Relaxed point defects in Pd5Cd2Tl (I4/mmm)

Each is one defect in a periodic cell, named by the atoms that it adds and removes. Nearby atoms may have rearranged, and its site needn't be the most stable one. Unless it was free, the lattice is the bulk crystal's, which may come from another functional.

One interstitial B atom (BCd18Pd45Tl9), relaxed in r2SCAN with the lattice free:
73
Lattice="-6.3405 -6.3405 7.5615 6.3405 -6.3405 7.5615 -25.3619 -0.0001 15.1231" pbc="T T T"
Cd -2.115 -2.102 3.784
Pd -2.094 -4.193 5.623
Pd -4.239 -2.102 5.636
Pd 2.102 -4.177 5.661
Tl -4.239 -4.189 7.522
Pd 2.102 -6.319 7.553
Tl -8.432 -4.249 7.6
Tl -0.045 -4.249 7.6
Pd -6.363 -2.102 7.553
Pd -10.579 -2.102 7.85
Pd -4.239 -6.286 9.385
Pd -8.476 -6.348 9.467
Pd -0.002 -6.348 9.466
Pd -10.579 -4.275 9.527
Pd -6.334 -4.206 9.467
Pd -12.751 -2.103 9.527
Cd -4.239 -8.443 11.069
Cd -0.022 -8.443 11.345
Cd -10.579 -6.357 11.333
Cd -6.344 -6.338 11.262
Cd -2.133 -6.338 11.262
Cd -14.833 -2.103 11.333
Cd -12.709 -4.233 11.368
Cd -8.449 -4.233 11.368
Pd -0.042 -10.533 13.185
Pd -6.313 -8.443 13.222
Pd -2.164 -8.443 13.222
Pd -12.723 -6.353 13.185
Pd -8.435 -6.353 13.185
Pd -4.239 -6.369 13.222
Pd -14.83 -4.247 13.185
Pd -10.579 -4.227 13.19
Pd -16.92 -2.103 13.197
B -4.239 -8.443 13.446
Pd -8.455 -8.443 15.115
Tl -10.579 -6.356 15.084
Pd -16.92 -4.227 15.115
Pd -12.707 -4.23 15.079
Tl -19.006 -2.103 15.084
Tl -19.066 -6.296 15.162
Tl -14.773 -6.296 15.162
Pd -23.26 -4.26 16.946
Pd -25.417 -2.103 16.946
Pd -8.484 -10.546 17.028
Pd -10.579 -8.443 17.031
Pd -21.165 -6.34 17.028
Pd -12.674 -6.34 17.028
Pd -19.023 -4.197 17.028
Pd -14.747 -8.443 17.088
Pd -16.92 -6.271 17.088
Cd -25.365 -4.208 18.824
Cd -21.155 -4.208 18.824
Cd -10.579 -10.567 18.907
Cd -16.92 -8.443 18.866
Cd -12.665 -8.443 18.895
Cd -23.26 -6.319 18.907
Cd -19.05 -6.313 18.929
Cd -14.789 -6.313 18.929
Pd -12.669 -10.587 20.746
Pd -25.35 -6.299 20.746
Pd -21.17 -6.299 20.746
Pd -19.044 -8.443 20.751
Pd -14.795 -8.443 20.751
Pd -16.92 -6.318 20.751
Pd -14.792 -10.571 22.641
Tl -21.173 -8.443 22.645
Tl -16.92 -8.443 22.641
Pd -27.473 -6.316 22.641
Pd -19.047 -6.316 22.641
Pd -27.443 -8.443 24.508
Pd -21.157 -10.538 24.59
Pd -23.26 -8.443 24.593
Cd -23.26 -10.529 26.456

One interstitial C atom (CCd18Pd45Tl9), relaxed in r2SCAN with the lattice free:
73
Lattice="-6.3293 -6.3294 7.5884 6.3293 -6.3294 7.5884 -25.3174 -0.0001 15.1768" pbc="T T T"
Cd -2.085 -2.097 3.523
Pd 2.104 -4.182 5.663
Pd -2.085 -4.14 5.708
Pd -4.128 -2.097 5.708
Pd -6.295 -6.307 7.562
Pd -2.085 -6.303 7.594
Pd 2.125 -6.307 7.562
Tl -8.415 -4.179 7.569
Pd -10.538 -2.097 7.594
Tl -4.247 -4.259 7.657
Pd -8.415 -6.271 9.435
Pd -4.183 -6.342 9.523
Pd 0.012 -6.342 9.523
Pd -10.5 -4.195 9.523
Pd -6.33 -4.195 9.523
Pd -12.582 -2.097 9.569
Cd -10.517 -6.324 11.319
Cd -6.312 -6.324 11.319
Cd -4.21 -8.427 11.413
Cd 0.039 -8.427 11.413
Cd -2.085 -6.34 11.391
Cd -12.619 -4.223 11.424
Cd -8.415 -4.222 11.413
Cd -14.744 -2.098 11.36
Pd 0.055 -10.512 13.252
Pd -6.373 -8.427 13.297
Pd -2.085 -8.427 13.263
Pd -8.415 -6.385 13.297
Pd -12.604 -6.342 13.252
Pd -4.225 -6.342 13.252
Pd -14.744 -4.219 13.253
Pd -10.5 -4.237 13.252
Pd -16.865 -2.098 13.253
C -8.415 -8.427 13.51
Tl -6.253 -10.588 15.245
Pd -12.621 -8.427 15.182
Tl -18.912 -6.265 15.245
Tl -14.744 -6.345 15.157
Tl -10.576 -6.265 15.245
Pd -21.073 -4.221 15.182
Pd -16.864 -4.217 15.15
Pd -12.625 -4.217 15.15
Tl -23.155 -2.098 15.157
Tl -18.992 -2.098 15.157
Pd -8.415 -8.427 15.441
Pd -25.246 -2.098 17.024
Pd -14.744 -8.427 17.111
Pd -16.829 -6.329 17.111
Pd -12.659 -6.329 17.111
Pd -23.171 -4.183 17.111
Pd -18.976 -4.183 17.111
Pd -8.415 -10.589 17.158
Pd -10.577 -8.427 17.158
Pd -21.073 -6.265 17.158
Cd -25.3 -4.2 18.907
Cd -10.54 -10.552 19.013
Cd -16.83 -8.427 18.98
Cd -12.658 -8.427 18.98
Cd -23.199 -6.302 19.013
Cd -18.948 -6.302 19.013
Cd -14.744 -6.302 19.001
Cd -21.073 -4.184 18.98
Pd -12.659 -10.567 20.84
Pd -18.952 -8.427 20.842
Pd -25.318 -6.287 20.84
Pd -21.073 -6.306 20.842
Pd -16.829 -6.287 20.84
Pd -14.744 -8.427 20.851
Tl -21.073 -8.427 22.739
Pd -21.073 -10.583 24.612
Pd -23.23 -8.427 24.612
Pd -27.403 -8.427 24.699
Cd -23.176 -10.529 26.496

One interstitial N atom (Cd18NPd45Tl9), relaxed in r2SCAN with the lattice free:
73
Lattice="-6.3359 -6.3359 7.5733 6.3359 -6.3359 7.5733 -25.3436 -0.0001 15.1467" pbc="T T T"
Cd -2.106 -2.118 3.489
Pd 2.099 -4.21 5.645
Pd -2.106 -4.214 5.683
Pd -4.202 -2.118 5.683
Tl -4.26 -4.272 7.627
Tl 0.048 -4.272 7.627
Pd -6.322 -2.118 7.568
Pd -8.442 -6.29 9.406
Pd -4.207 -6.361 9.495
Pd -0.006 -6.361 9.495
Pd -10.535 -4.219 9.495
Pd -6.349 -4.219 9.495
Pd -12.618 -2.118 9.539
Cd -10.544 -6.352 11.291
Cd -6.34 -6.352 11.291
Cd -14.778 -2.118 11.327
Cd -4.23 -8.454 11.378
Cd 0.018 -8.454 11.378
Cd -2.106 -6.361 11.357
Cd -12.653 -4.243 11.393
Cd -8.442 -4.242 11.378
Pd 0.024 -10.546 13.219
Pd -2.106 -8.454 13.227
Pd -12.647 -6.362 13.219
Pd -4.237 -6.362 13.219
Pd -14.778 -4.239 13.223
Pd -10.534 -4.249 13.219
Pd -16.899 -2.118 13.223
Pd -6.346 -8.454 13.256
Pd -8.442 -6.358 13.256
N -8.442 -8.454 13.377
Tl -2.106 -10.538 15.124
Pd -4.226 -8.454 15.141
Tl -14.778 -6.37 15.124
Pd -16.904 -4.244 15.111
Pd -12.652 -4.244 15.111
Tl -19.03 -2.118 15.124
Tl -18.96 -6.3 15.201
Tl -10.596 -6.3 15.201
Pd -8.442 -8.454 15.367
Pd -25.286 -2.118 16.98
Pd -8.442 -10.614 17.112
Pd -14.778 -8.454 17.068
Pd -10.602 -8.454 17.112
Pd -16.871 -6.354 17.068
Pd -12.685 -6.354 17.068
Pd -21.114 -6.294 17.112
Pd -23.214 -4.211 17.068
Pd -19.013 -4.211 17.068
Cd -16.871 -8.454 18.93
Cd -12.685 -8.454 18.93
Cd -25.347 -4.221 18.864
Cd -21.114 -4.211 18.93
Cd -10.567 -10.579 18.966
Cd -23.239 -6.329 18.966
Cd -18.989 -6.329 18.966
Cd -14.778 -6.33 18.951
Pd -12.686 -10.585 20.792
Pd -18.993 -8.454 20.797
Pd -14.778 -8.454 20.8
Pd -25.358 -6.324 20.792
Pd -21.114 -6.333 20.797
Pd -16.87 -6.324 20.792
Pd -14.778 -10.574 22.714
Tl -21.114 -8.454 22.693
Tl -16.862 -8.454 22.697
Pd -27.45 -6.334 22.714
Pd -23.24 -6.328 22.685
Pd -18.988 -6.328 22.685
Pd -21.114 -10.618 24.553
Pd -27.45 -8.454 24.641
Pd -23.278 -8.454 24.553
Cd -23.216 -10.556 26.437

One interstitial H atom (Cd18HPd45Tl9), relaxed in r2SCAN with the lattice free:
73
Lattice="-6.3607 -6.3606 -7.4674 6.3588 -6.3594 7.4679 -25.4394 -0.0032 -14.9348" pbc="T T T"
Pd -29.691 -6.344 -20.562
Cd -27.57 -6.362 -18.731
Pd -25.46 -6.368 -16.847
Tl -23.331 -6.372 -14.963
Pd -25.46 -4.252 -14.962
Pd -21.219 -10.594 -13.067
Pd -23.334 -8.482 -13.067
Pd -21.213 -6.369 -13.072
Pd -23.33 -4.258 -13.095
Pd -19.081 -4.239 -13.07
Pd -21.192 -2.122 -13.095
Pd -19.107 -8.48 -13.049
Pd -16.968 -6.34 -13.041
Cd -21.208 -4.242 -11.267
Cd -19.094 -10.604 -11.194
Cd -21.22 -8.481 -11.237
Cd -16.971 -8.481 -11.244
Cd -19.095 -6.36 -11.191
Cd -14.848 -6.358 -11.188
Cd -16.97 -4.232 -11.233
Cd -19.095 -2.122 -11.197
Pd -16.973 -10.609 -9.37
Pd -19.099 -8.483 -9.37
Pd -14.847 -8.483 -9.37
Pd -16.973 -6.357 -9.37
Pd -12.724 -6.352 -9.378
Pd -19.1 -4.237 -9.379
Pd -14.842 -4.234 -9.378
Pd -16.969 -2.121 -9.371
Tl -12.735 -12.711 -7.476
Pd -14.843 -10.611 -7.496
Tl -16.972 -8.482 -7.496
Tl -12.722 -8.482 -7.495
Pd -19.101 -6.353 -7.496
Pd -14.845 -6.355 -7.497
Pd -10.611 -6.354 -7.488
Tl -12.748 -4.258 -7.467
Tl -16.972 -4.232 -7.495
Pd -14.844 -2.121 -7.488
Pd -10.591 -2.101 -7.385
Pd -8.5 -10.599 -5.604
Pd -10.611 -8.484 -5.6
Pd -6.387 -8.48 -5.627
Pd -12.724 -6.368 -5.599
Pd -8.499 -6.363 -5.604
Pd -10.609 -4.256 -5.581
Pd -6.368 -4.23 -5.603
Pd -8.469 -2.117 -5.574
Cd -6.375 -10.603 -3.801
Cd -4.245 -8.473 -3.848
Cd -10.61 -6.37 -3.77
Cd -6.372 -6.357 -3.799
Cd -6.361 -2.12 -3.765
Cd -8.485 -8.481 -3.733
Cd -8.489 -4.244 -3.724
Cd -4.252 -4.245 -3.73
Pd -4.25 -10.585 -1.907
Pd -6.357 -8.478 -1.907
Pd -2.141 -8.479 -1.917
Pd -8.478 -6.37 -1.911
Pd -4.251 -6.369 -1.917
Pd -6.366 -4.249 -1.911
Pd -2.136 -4.249 -1.912
Pd -4.251 -2.118 -1.903
H -4.516 -8.745 -1.587
Tl -2.122 -10.602 -0.009
Pd -0.023 -8.478 -0.025
Tl -2.128 -6.356 -0.015
Pd -4.25 -4.251 -0.025
Tl -2.141 -2.12 -0.028
Pd -0.01 -6.368 1.863
Cd 2.108 -6.352 3.735
Pd 4.218 -6.346 5.557

One interstitial S atom (Cd18Pd45STl9), relaxed in r2SCAN with the lattice free:
73
Lattice="-6.37 -6.37 7.5831 6.37 -6.37 7.5831 -25.4799 0 15.1663" pbc="T T T"
Cd -2.078 -2.09 3.853
Pd -2.102 -4.261 5.636
Pd 2.121 -4.261 5.636
Pd -4.249 -2.114 5.636
Tl -4.195 -4.207 7.496
Tl 0.01 -4.325 7.636
Pd -10.576 -2.157 7.617
Pd -8.654 -6.372 9.361
Pd -4.066 -6.372 9.361
Pd -6.36 -4.078 9.361
Pd 0.01 -6.372 9.539
Pd -10.592 -4.259 9.508
Pd -12.73 -2.134 9.492
S -6.36 -6.372 9.691
Cd -14.863 -2.135 11.324
Cd -4.273 -8.46 11.436
Cd 0.01 -8.496 11.364
Cd -10.602 -6.372 11.357
Cd -2.118 -6.372 11.357
Cd -8.448 -4.285 11.436
Cd -12.73 -4.249 11.364
Cd -6.36 -6.372 12.125
Pd 0.01 -10.571 13.188
Pd -2.101 -8.484 13.219
Pd -12.73 -6.372 13.178
Pd -14.841 -4.261 13.219
Pd -10.619 -4.261 13.219
Pd -16.989 -2.114 13.219
Pd -6.36 -8.67 13.398
Pd -8.658 -6.372 13.398
Pd -4.063 -6.372 13.398
Tl -2.155 -10.577 15.079
Pd -12.73 -8.424 15.106
Pd -12.73 -4.32 15.106
Pd -8.514 -8.527 15.2
Tl -19.1 -6.372 15.216
Tl -14.778 -6.372 15.219
Tl -10.683 -6.372 15.219
Pd -21.254 -4.218 15.2
Pd -16.946 -4.218 15.2
Pd -25.47 -2.297 16.944
Pd -8.499 -10.629 17.091
Pd -14.843 -8.511 17.091
Pd -10.617 -8.511 17.091
Pd -21.232 -6.372 17.075
Pd -16.969 -6.372 17.075
Pd -12.73 -6.372 17.122
Pd -23.357 -4.234 17.091
Pd -19.1 -4.241 17.075
Cd -16.967 -8.505 18.907
Cd -12.73 -8.5 18.941
Cd -23.346 -6.372 18.947
Cd -14.854 -6.372 18.947
Cd -25.47 -4.244 18.941
Cd -21.233 -4.24 18.907
Cd -10.643 -10.655 19.019
Cd -19.1 -6.372 18.99
Pd -19.1 -8.543 20.771
Pd -14.842 -8.484 20.802
Pd -25.47 -6.372 20.761
Pd -21.271 -6.372 20.771
Pd -16.929 -6.372 20.771
Pd -12.73 -10.445 20.981
Pd -19.1 -6.372 22.525
Tl -21.265 -8.537 22.662
Tl -16.935 -8.537 22.662
Pd -27.522 -6.372 22.689
Pd -23.418 -6.372 22.689
Tl -25.47 -8.42 22.802
Pd -21.213 -10.604 24.674
Pd -27.608 -8.485 24.674
Pd -23.332 -8.485 24.674
Cd -23.337 -10.61 26.491

One interstitial O atom (Cd18OPd45Tl9), relaxed in r2SCAN with the lattice free:
73
Lattice="-6.421 -6.421 7.386 6.421 -6.421 7.386 -25.6842 0 14.772" pbc="T T T"
Cd -2.236 -2.146 3.746
O 0.004 -2.146 3.69
Pd -4.308 -2.146 5.534
Pd -2.134 -4.282 5.55
Pd 2.143 -4.282 5.55
Tl 0.004 -4.369 7.424
Tl -8.552 -4.282 7.383
Tl -4.281 -4.282 7.383
Pd -6.417 -2.146 7.383
Pd -10.604 -2.146 7.46
Pd -8.553 -6.428 9.215
Pd -4.28 -6.428 9.215
Pd -6.417 -4.255 9.231
Pd -12.838 -2.146 9.192
Pd 0.004 -6.445 9.276
Pd -10.695 -4.293 9.256
Cd -10.683 -6.423 11.048
Cd -2.15 -6.423 11.048
Cd -6.417 -6.326 11.019
Cd -14.964 -2.146 11.041
Cd -4.176 -8.567 11.132
Cd 0.004 -8.567 11.088
Cd -12.838 -4.272 11.11
Cd -8.561 -4.301 11.104
Pd 0.004 -10.679 12.864
Pd -2.104 -8.567 12.92
Pd -12.838 -6.456 12.864
Pd -8.555 -6.431 12.936
Pd -4.278 -6.431 12.936
Pd -14.984 -4.289 12.896
Pd -10.691 -4.289 12.896
Pd -17.136 -2.146 12.875
Pd -6.417 -8.567 13.257
Pd 0.004 -12.755 14.692
Pd -12.838 -4.38 14.692
Tl -23.457 -2.146 14.727
Pd -8.65 -8.567 14.846
Tl -14.973 -6.432 14.769
Tl -10.702 -6.432 14.769
Tl -19.259 -6.344 14.81
Pd -21.391 -4.278 14.769
Pd -17.127 -4.278 14.769
Tl -19.259 -2.146 14.769
Pd -25.68 -2.146 16.28
Pd -8.559 -10.714 16.642
Pd -12.838 -6.459 16.617
Pd -21.401 -6.42 16.642
Pd -17.116 -6.42 16.642
Pd -23.544 -4.285 16.601
Pd -14.949 -8.567 16.673
Pd -10.726 -8.567 16.673
Pd -19.259 -4.269 16.662
Cd -17.133 -8.567 18.427
Cd -12.838 -8.567 18.449
Cd -25.68 -4.387 18.405
Cd -21.413 -4.291 18.434
Cd -10.693 -10.722 18.489
Cd -23.535 -6.413 18.489
Cd -19.259 -6.441 18.496
Cd -14.982 -6.413 18.489
Pd -12.838 -10.687 20.291
Pd -19.259 -8.567 20.345
Pd -14.96 -8.567 20.261
Pd -25.68 -6.448 20.291
Pd -21.405 -6.425 20.282
Pd -17.112 -6.425 20.282
Tl -21.481 -8.567 22.113
Pd -27.812 -6.435 22.155
Pd -23.548 -6.435 22.155
Pd -21.395 -10.706 23.987
Pd -27.799 -8.567 24.018
Pd -23.56 -8.567 24.018
Cd -23.525 -10.712 25.82

One interstitial F atom (Cd18FPd45Tl9), relaxed in r2SCAN with the lattice free:
73
Lattice="-6.4494 -6.4592 7.3807 -6.4165 6.4165 7.3724 0.0558 25.7615 -14.7779" pbc="T T T"
Cd -2.052 23.606 -11.061
Pd -2.167 21.388 -9.27
Pd -4.222 23.584 -9.308
Pd -4.222 27.899 -9.279
Pd -6.401 19.297 -7.361
Tl -4.234 21.454 -7.411
Tl -4.231 25.714 -7.426
Pd -6.343 27.837 -7.425
Pd -4.236 14.939 -5.571
Pd -6.393 17.083 -5.61
Pd -4.187 19.289 -5.61
Pd -6.373 21.603 -5.647
Pd -2.118 12.869 -5.53
Pd -6.314 25.722 -5.467
Cd -6.548 19.444 -4.15
Cd -4.129 17.025 -3.819
Cd -2.105 10.723 -3.745
Cd -6.386 15.013 -3.722
Cd -8.548 21.443 -3.695
Cd -6.403 23.567 -3.713
Cd -8.549 25.712 -3.714
Cd -4.225 12.866 -3.639
F -5.454 18.349 -2.666
Pd -2.066 8.637 -1.881
Pd -4.261 10.692 -1.919
Pd -6.434 12.833 -1.946
Pd -4.266 15.006 -1.862
Pd -8.533 19.267 -1.887
Pd -6.371 21.429 -1.887
Pd -8.543 23.567 -1.898
Pd -10.676 25.694 -1.877
Pd -6.617 16.814 -1.596
Pd -4.331 12.82 -0.077
Pd -4.284 4.271 0.016
Tl -6.392 10.701 -0.037
Pd -8.514 12.812 -0.036
Tl -6.387 19.283 -0.049
Pd -8.507 21.403 -0.05
Tl -10.648 23.544 -0.029
Pd -4.257 8.7 0.071
Tl -6.426 14.809 0.082
Pd -8.68 17.12 0.063
Pd -2.314 -0.034 1.75
Pd -4.285 2.119 1.839
Pd -6.453 4.25 1.793
Pd -4.262 6.44 1.793
Pd -8.493 10.672 1.81
Pd -6.422 8.555 1.851
Pd -6.4 12.783 1.922
Pd -8.579 14.965 1.871
Pd -10.719 17.144 1.906
Cd -4.296 4.283 3.609
Cd -4.278 -0.003 3.684
Cd -6.422 2.142 3.683
Cd -6.407 6.395 3.689
Cd -8.533 8.521 3.671
Cd -6.42 10.662 3.741
Cd -8.566 12.823 3.658
Cd -10.7 14.938 3.7
Pd -6.419 -0.006 5.443
Pd -6.405 4.27 5.521
Pd -8.54 6.387 5.53
Pd -6.399 8.527 5.53
Pd -8.559 10.703 5.519
Pd -10.367 13.054 5.784
Pd -6.406 -2.108 7.312
Tl -8.573 8.56 7.343
Tl -8.581 4.244 7.359
Tl -8.396 -0.013 7.47
Pd -8.581 -2.187 9.219
Pd -8.551 2.14 9.26
Pd -10.73 4.28 9.295
Cd -10.725 2.082 11.016

One interstitial Co atom (Cd18CoPd45Tl9, net moment 2.4 μB), relaxed in r2SCAN with the lattice free:
73
Lattice="-6.3848 -6.3848 7.5309 6.3879 -6.3865 7.5321 -25.5438 0.0047 15.062" pbc="T T T"
Cd -2.112 -2.132 3.847
Pd -2.118 -4.266 5.659
Pd 2.138 -4.266 5.657
Pd -4.246 -2.138 5.659
Tl -4.281 -4.301 7.521
Pd -10.619 -2.15 7.572
Co -6.37 -6.39 8.962
Pd 0.014 -6.397 9.418
Pd -10.617 -4.279 9.44
Pd -8.716 -6.395 9.515
Pd -4.027 -6.399 9.511
Pd -6.379 -4.047 9.511
Pd -12.762 -2.136 9.451
Cd -14.916 -2.161 11.247
Cd 0.013 -8.462 11.265
Cd -12.761 -4.329 11.26
Cd -4.252 -8.516 11.376
Cd -10.678 -6.394 11.361
Cd -2.068 -6.396 11.362
Cd -8.496 -4.272 11.376
Cd -6.376 -6.396 11.519
Pd 0.011 -10.459 13.037
Pd -6.373 -8.556 13.239
Pd -2.118 -8.524 13.19
Pd -12.761 -6.393 13.195
Pd -8.536 -6.393 13.239
Pd -4.213 -6.394 13.236
Pd -14.892 -4.264 13.186
Pd -10.631 -4.266 13.188
Pd -17.018 -2.138 13.186
Tl -6.372 -10.652 15.096
Tl -2.086 -10.685 15.053
Pd -12.762 -8.495 15.057
Pd -8.516 -8.537 15.104
Tl -19.146 -6.392 15.097
Tl -14.891 -6.391 15.094
Tl -10.632 -6.392 15.096
Pd -12.762 -4.287 15.056
Pd -21.289 -4.249 15.103
Pd -17.004 -4.25 15.102
Pd -12.761 -6.39 16.949
Pd -8.515 -10.665 16.971
Pd -14.877 -8.53 16.973
Pd -10.645 -8.535 16.971
Pd -21.275 -6.392 16.982
Pd -17.018 -6.392 16.983
Pd -19.147 -4.264 16.984
Pd -23.418 -4.248 16.971
Pd -25.534 -2.346 17.046
Cd -16.993 -8.547 18.78
Cd -23.468 -6.391 18.791
Cd -14.827 -6.392 18.796
Cd -21.301 -4.239 18.78
Cd -10.64 -10.66 18.903
Cd -12.76 -8.473 18.893
Cd -19.146 -6.392 18.87
Cd -25.534 -4.309 18.892
Pd -19.146 -8.717 20.564
Pd -21.471 -6.391 20.564
Pd -16.824 -6.394 20.568
Pd -14.889 -8.523 20.721
Pd -25.532 -6.391 20.726
Pd -12.759 -10.618 20.767
Pd -19.151 -6.397 21.778
Tl -25.53 -8.521 22.625
Tl -21.243 -8.489 22.583
Tl -17.05 -8.49 22.584
Pd -27.634 -6.392 22.588
Pd -23.426 -6.393 22.587
Pd -21.262 -10.636 24.504
Pd -27.669 -8.508 24.504
Pd -23.39 -8.508 24.505
Cd -23.378 -10.624 26.313
